Relaxed surfaces of Sm2Pd2Cd (P4/mbm)

Miller indices refer to the conventional cell with roughly a = 7.7 Å, c = 3.7 Å. A slab's termination, or an adsorbate's site, needn't be the most stable one. Unless it was free, the lattice is the bulk crystal's, which may come from another functional.

A (001) slab (6 Cd, 12 Pd and 12 Sm atoms), relaxed in r2SCAN+rVV10 with the first 10 atoms held:
30
Lattice="7.6859 0 0 0 7.6859 0 0 0 24.9505" pbc="T T F"
Sm 2.507 1.336 11.526
Sm 6.35 2.507 11.526
Sm 1.336 5.179 11.526
Sm 5.179 6.35 11.526
Cd 0 0 13.424
Pd 4.826 0.983 13.424
Pd 0.983 2.86 13.424
Cd 3.843 3.843 13.424
Pd 6.703 4.826 13.424
Pd 2.86 6.703 13.424
Sm 2.493 1.35 7.847
Sm 6.335 2.493 7.847
Sm 1.35 5.193 7.847
Sm 5.193 6.335 7.847
Pd 4.824 0.982 9.538
Pd 0.982 2.861 9.538
Pd 6.704 4.824 9.538
Pd 2.861 6.704 9.538
Cd 0 0 9.644
Cd 3.843 3.843 9.644
Sm 2.533 1.31 15.401
Sm 6.375 2.533 15.401
Sm 1.31 5.153 15.401
Sm 5.153 6.375 15.401
Pd 4.85 1.007 17.144
Pd 1.007 2.836 17.144
Pd 6.679 4.85 17.144
Pd 2.836 6.679 17.144
Cd 0 0 17.15
Cd 3.843 3.843 17.15

A (201) slab (8 Cd, 16 Pd and 16 Sm atoms), relaxed in r2SCAN+rVV10:
40
Lattice="7.6859 0 0 0 10.8036 0 0 0 24.9432" pbc="T T F"
Pd 5.004 4.713 7.935
Pd 6.525 10.114 7.935
Sm 5.104 1.762 8.088
Sm 6.424 7.164 8.088
Cd 0.003 4.062 8.625
Cd 3.84 9.464 8.625
Sm 1.307 0.881 8.879
Sm 2.536 6.282 8.879
Pd 2.845 3.312 9.043
Pd 0.998 8.714 9.043
Pd 6.679 1.941 10.382
Pd 4.85 7.343 10.382
Sm 5.147 4.381 10.728
Sm 6.382 9.783 10.728
Cd 3.827 1.232 11.046
Cd 0.016 6.633 11.046
Sm 1.395 3.535 11.543
Sm 2.448 8.936 11.543
Pd 0.985 0.587 11.793
Pd 2.858 5.989 11.793
Pd 6.701 4.616 13.15
Pd 4.828 10.018 13.15
Sm 6.291 1.669 13.4
Sm 5.237 7.071 13.4
Cd 3.859 3.972 13.897
Cd 7.67 9.374 13.897
Sm 2.539 0.822 14.215
Sm 1.304 6.224 14.215
Pd 1.007 3.262 14.561
Pd 2.836 8.664 14.561
Pd 4.841 1.891 15.901
Pd 6.688 7.293 15.901
Sm 6.379 4.323 16.064
Sm 5.15 9.725 16.064
Cd 7.682 1.141 16.318
Cd 3.846 6.543 16.318
Sm 2.581 3.442 16.855
Sm 1.261 8.844 16.855
Pd 2.682 0.491 17.008
Pd 1.161 5.893 17.008

A (211) slab (20 Cd, 40 Pd and 40 Sm atoms), relaxed in r2SCAN+rVV10:
100
Lattice="10.8036 0 0 5.3357 16.2932 0 0 0 28.1999" pbc="T T F"
Cd 1.329 0.475 8.139
Sm 11.747 7.497 8.704
Sm 14.35 15.603 8.719
Pd 8.805 7.86 8.794
Pd 11.431 16.03 8.793
Pd 4.699 3.78 8.89
Pd 7.345 11.891 8.895
Sm 6.264 6.363 8.997
Sm 8.951 14.482 8.964
Sm 1.709 3.651 9.086
Cd 9.459 5.038 9.145
Sm 4.384 11.763 9.097
Pd 10.083 2.097 9.224
Cd 12.125 13.168 9.153
Pd 12.691 10.323 9.314
Pd 5.962 14.248 9.298
Pd 3.28 6.071 9.405
Sm 7.109 2.438 9.481
Sm 9.767 10.556 9.515
Cd 3.94 1.307 10.118
Cd 6.683 9.475 10.256
Pd 7.349 4.699 11.143
Sm 3.523 8.378 11.136
Sm 0.82 0.19 11.198
Pd 8.689 0.68 11.232
Pd 10.015 12.847 11.163
Pd 11.368 8.804 11.259
Sm 8.947 7.287 11.509
Sm 11.617 15.428 11.503
Sm 4.378 4.473 11.621
Cd 12.073 5.882 11.569
Sm 7.046 12.634 11.608
Cd 14.732 14.002 11.551
Pd 1.959 2.917 11.775
Pd 5.967 7.029 11.791
Pd 4.633 11.082 11.784
Pd 8.648 15.187 11.784
Sm 9.808 3.366 11.961
Sm 12.471 11.507 11.988
Cd 6.717 2.262 12.851
Cd 9.368 10.403 12.858
Sm 3.537 1.099 13.65
Sm 6.203 9.249 13.666
Pd 0.559 1.573 13.809
Pd 10.041 5.599 13.761
Pd 3.223 9.72 13.795
Pd 12.703 13.734 13.782
Sm 14.295 16.276 14.046
Sm 7.048 5.38 14.141
Cd 3.936 6.759 14.1
Sm 11.627 8.139 14.059
Cd 6.604 14.906 14.1
Sm 9.716 13.536 14.154
Pd 4.648 3.798 14.404
Pd 8.634 7.92 14.439
Pd 7.313 11.945 14.39
Pd 11.308 16.078 14.418
Sm 1.668 4.27 14.534
Sm 4.334 12.419 14.55
Cd 9.307 3.115 15.342
Cd 11.958 11.256 15.349
Sm 6.204 2.011 16.212
Sm 8.867 10.153 16.239
Pd 3.239 2.436 16.416
Pd 12.708 6.49 16.409
Pd 5.912 10.601 16.425
Pd 15.363 14.625 16.416
Sm 0.826 0.884 16.592
Cd 6.602 7.637 16.63
Sm 3.493 9.046 16.579
Cd 9.279 15.81 16.649
Sm 9.728 6.231 16.691
Sm 12.394 14.384 16.697
Pd 7.307 4.714 16.941
Pd 8.66 0.672 17.037
Pd 9.986 12.838 16.968
Sm 7.051 13.328 17.002
Sm 4.348 5.14 17.064
Pd 11.326 8.819 17.057
Cd 11.992 4.044 17.944
Cd 14.735 12.211 18.082
Sm 8.908 2.962 18.685
Sm 11.566 11.08 18.719
Pd 4.591 7.447 18.795
Pd 5.984 3.195 18.885
Pd 7.245 15.563 18.902
Cd 6.55 0.35 19.047
Pd 8.592 11.421 18.976
Sm 3.488 1.755 19.103
Cd 9.216 8.481 19.055
Sm 6.162 9.868 19.114
Sm 12.411 7.156 19.202
Sm 15.059 15.33 19.236
Pd 11.33 1.628 19.305
Pd 13.976 9.739 19.31
Pd 9.87 5.658 19.406
Pd 12.579 13.782 19.407
Sm 6.928 6.022 19.496
Sm 9.66 14.208 19.481
Cd 6.543 13.044 20.06

A (310) slab (10 Cd, 20 Pd and 20 Sm atoms), relaxed in r2SCAN+rVV10:
50
Lattice="3.7962 0 0 0 24.3049 0 0 0 26.3695" pbc="T T F"
Pd 1.898 21.92 7.782
Sm 0 14.142 7.977
Sm 0 10.018 8.186
Pd 1.898 2.072 8.37
Cd 1.898 4.926 8.421
Pd 1.898 7.789 8.37
Cd 1.898 17.009 8.506
Sm 0 23.943 8.694
Sm 0 19.988 8.798
Pd 1.898 12.04 8.851
Pd 1.898 14.567 10.067
Sm 0 2.861 10.414
Sm 0 7.026 10.375
Pd 1.898 18.919 10.61
Pd 1.898 0.587 10.746
Cd 1.898 21.945 10.714
Cd 1.898 9.737 10.859
Sm 0 12.479 11.225
Sm 0 16.523 11.161
Pd 1.898 4.861 11.331
Pd 1.898 7.335 12.604
Sm 0 19.941 12.71
Sm 0 23.938 12.698
Pd 1.898 17.602 13.125
Cd 1.898 2.43 13.185
Pd 1.898 11.564 13.244
Cd 1.898 14.583 13.185
Sm 0 5.228 13.671
Sm 0 9.225 13.66
Pd 1.898 21.831 13.765
Pd 1.898 0 15.038
Sm 0 16.687 15.145
Sm 0 12.643 15.208
Cd 1.898 19.429 15.511
Pd 1.898 4.274 15.624
Cd 1.898 7.221 15.656
Pd 1.898 10.247 15.76
Sm 0 2 15.956
Sm 0 22.14 15.994
Pd 1.898 14.598 16.303
Pd 1.898 17.126 17.518
Sm 0 9.178 17.571
Sm 0 5.222 17.676
Cd 1.898 12.157 17.864
Cd 1.898 24.24 17.948
Pd 1.898 2.789 17.999
Pd 1.898 21.377 17.999
Sm 0 19.148 18.183
Sm 0 15.024 18.393
Pd 1.898 7.246 18.588

A (211) slab (10 Cd, 20 Pd and 20 Sm atoms), relaxed in r2SCAN+rVV10 with the first 17 atoms held:
50
Lattice="8.5723 0 0 -3.3623 10.2671 0 0 0 27.3688" pbc="T T F"
Cd 4.369 5.642 11.995
Sm 6.408 3.029 12.826
Pd 0.124 7.794 12.943
Pd 6.932 0.061 12.972
Sm 5.777 8.506 13.214
Cd 0.924 1.637 13.269
Sm 1.281 5.034 13.323
Pd 3.488 3.212 13.566
Pd -1.638 5.746 13.595
Sm 4.012 0.244 13.712
Cd 2.688 7.899 14.543
Sm 4.727 5.286 15.374
Pd 5.25 2.318 15.52
Pd -1.557 10.051 15.491
Sm 7.458 0.496 15.762
Cd -0.757 3.893 15.817
Sm -0.4 7.291 15.871
Sm -2.193 8.833 7.87
Pd -1.631 5.921 7.955
Pd 3.537 3.284 8.056
Sm 0.573 3.96 8.17
Sm 4.614 0.503 8.267
Cd 0.839 7.426 8.321
Pd 3.38 8.843 8.481
Pd 1.82 1.217 8.572
Sm 4.067 5.994 8.662
Cd 6.055 3.408 9.419
Sm 8.094 0.742 10.296
Pd 1.822 5.514 10.311
Pd 5.248 8.064 10.407
Sm -1.131 6.233 10.673
Cd -0.753 9.633 10.728
Sm 2.962 2.77 10.786
Pd 5.179 0.938 10.954
Pd 0.033 3.483 10.966
Sm 2.337 8.259 11.162
Pd 1.825 5.484 16.134
Sm 2.296 2.54 16.175
Pd 5.234 8.022 16.209
Cd 0.945 10.196 17.212
Sm 2.986 7.552 17.866
Pd 0.122 2.042 18.071
Pd 3.613 4.624 18.139
Sm 5.831 2.777 18.239
Cd 6.178 6.119 18.214
Sm -2.104 9.552 18.37
Pd 3.513 10.264 18.479
Pd 0.112 7.659 18.58
Sm 0.633 4.758 18.657
Cd 2.725 2.162 19.226

A (210) slab (12 Cd, 24 Pd and 24 Sm atoms), relaxed in r2SCAN+rVV10:
60
Lattice="3.7962 0 0 0 34.3724 0 0 0 25.7717" pbc="T T F"
Cd 1.898 32.465 7.851
Pd 1.898 8.185 8.247
Pd 1.898 12.404 8.167
Pd 1.898 29.721 8.216
Pd 1.898 25.357 8.271
Sm 0 27.452 8.937
Sm 0 10.281 8.97
Sm 0 0.661 9.376
Sm 0 17.854 9.444
Cd 1.898 3.527 9.609
Sm 0 6.464 9.557
Cd 1.898 20.707 9.641
Sm 0 23.627 9.574
Sm 0 13.775 9.992
Sm 0 30.899 10.119
Pd 1.898 15.909 10.558
Pd 1.898 33.1 10.585
Pd 1.898 11.615 10.828
Pd 1.898 28.725 10.825
Cd 1.898 8.678 11.225
Cd 1.898 25.823 11.225
Pd 1.898 1.346 11.445
Pd 1.898 5.658 11.523
Pd 1.898 18.513 11.487
Pd 1.898 22.83 11.546
Sm 0 3.37 12.315
Sm 0 20.553 12.36
Sm 0 10.985 12.908
Cd 1.898 13.749 12.886
Sm 0 16.513 12.864
Sm 0 28.094 12.906
Cd 1.898 30.935 12.886
Sm 0 33.776 12.866
Sm 0 6.945 13.412
Sm 0 24.127 13.457
Pd 1.898 4.668 14.225
Pd 1.898 21.84 14.249
Pd 1.898 8.985 14.285
Pd 1.898 26.152 14.327
Cd 1.898 1.675 14.547
Cd 1.898 18.82 14.547
Pd 1.898 15.883 14.944
Pd 1.898 33.145 14.946
Pd 1.898 11.589 15.214
Pd 1.898 28.77 15.186
Sm 0 30.971 15.653
Sm 0 13.722 15.78
Cd 1.898 6.791 16.131
Sm 0 3.871 16.198
Sm 0 21.034 16.215
Cd 1.898 23.971 16.163
Sm 0 9.644 16.328
Sm 0 26.837 16.396
Sm 0 0.046 16.834
Sm 0 17.217 16.802
Pd 1.898 2.141 17.501
Pd 1.898 19.312 17.524
Pd 1.898 15.094 17.604
Pd 1.898 32.149 17.556
Cd 1.898 29.406 17.921

A (100) slab (8 Cd, 16 Pd and 16 Sm atoms), relaxed in r2SCAN+rVV10:
40
Lattice="3.7962 0 0 0 15.3718 0 0 0 30.8318" pbc="T T F"
Cd 1.898 15.186 7.998
Pd 1.898 4.698 8.7
Pd 1.898 12.496 8.744
Sm 0 2.599 9.157
Sm 0 10.359 9.232
Sm 0 6.293 10.217
Sm 0 13.913 10.391
Pd 1.898 8.7 10.522
Pd 1.898 1.002 10.558
Cd 1.898 3.851 11.578
Cd 1.898 11.509 11.668
Pd 1.898 6.686 12.471
Pd 1.898 14.408 12.579
Sm 0 1.36 12.884
Sm 0 8.996 12.864
Sm 0 5.172 14.05
Sm 0 12.853 14.089
Pd 1.898 2.84 14.471
Pd 1.898 10.502 14.465
Cd 1.898 0.012 15.429
Cd 1.898 7.674 15.403
Pd 1.898 4.846 16.361
Pd 1.898 12.556 16.367
Sm 0 10.204 16.742
Sm 0 2.514 16.782
Sm 0 6.326 17.948
Sm 0 14.062 17.967
Pd 1.898 8.649 18.252
Pd 1.898 1 18.361
Cd 1.898 11.549 19.163
Cd 1.898 3.835 19.254
Pd 1.898 6.683 20.274
Pd 1.898 14.358 20.31
Sm 0 9.145 20.441
Sm 0 1.393 20.615
Sm 0 12.698 21.6
Sm 0 5.087 21.674
Pd 1.898 2.988 22.131
Pd 1.898 10.562 22.087
Cd 1.898 7.872 22.833

A (210) slab (6 Cd, 12 Pd and 12 Sm atoms), relaxed in r2SCAN+rVV10 with the first 13 atoms held:
30
Lattice="3.7962 0 0 0 17.1862 0 0 0 25.3714" pbc="T T F"
Pd 1.898 15.868 10.728
Pd 1.898 11.591 10.767
Cd 1.898 8.593 11.167
Pd 1.898 1.318 11.607
Pd 1.898 5.595 11.568
Sm 0 3.364 12.288
Sm 0 10.909 12.812
Cd 1.898 13.749 12.886
Sm 0 16.589 12.959
Sm 0 6.948 13.483
Pd 1.898 4.716 14.204
Pd 1.898 8.993 14.165
Cd 1.898 1.719 14.604
Cd 1.898 15.34 7.899
Pd 1.898 12.564 8.156
Pd 1.898 8.149 8.287
Sm 0 10.276 8.893
Sm 0 0.612 9.487
Cd 1.898 3.452 9.624
Sm 0 6.385 9.58
Sm 0 13.731 10.08
Pd 1.898 15.901 14.99
Pd 1.898 11.604 15.127
Sm 0 13.728 15.78
Sm 0 3.937 16.201
Cd 1.898 6.845 16.158
Sm 0 9.678 16.256
Sm 0 0.065 16.842
Pd 1.898 2.2 17.501
Pd 1.898 15.104 17.629
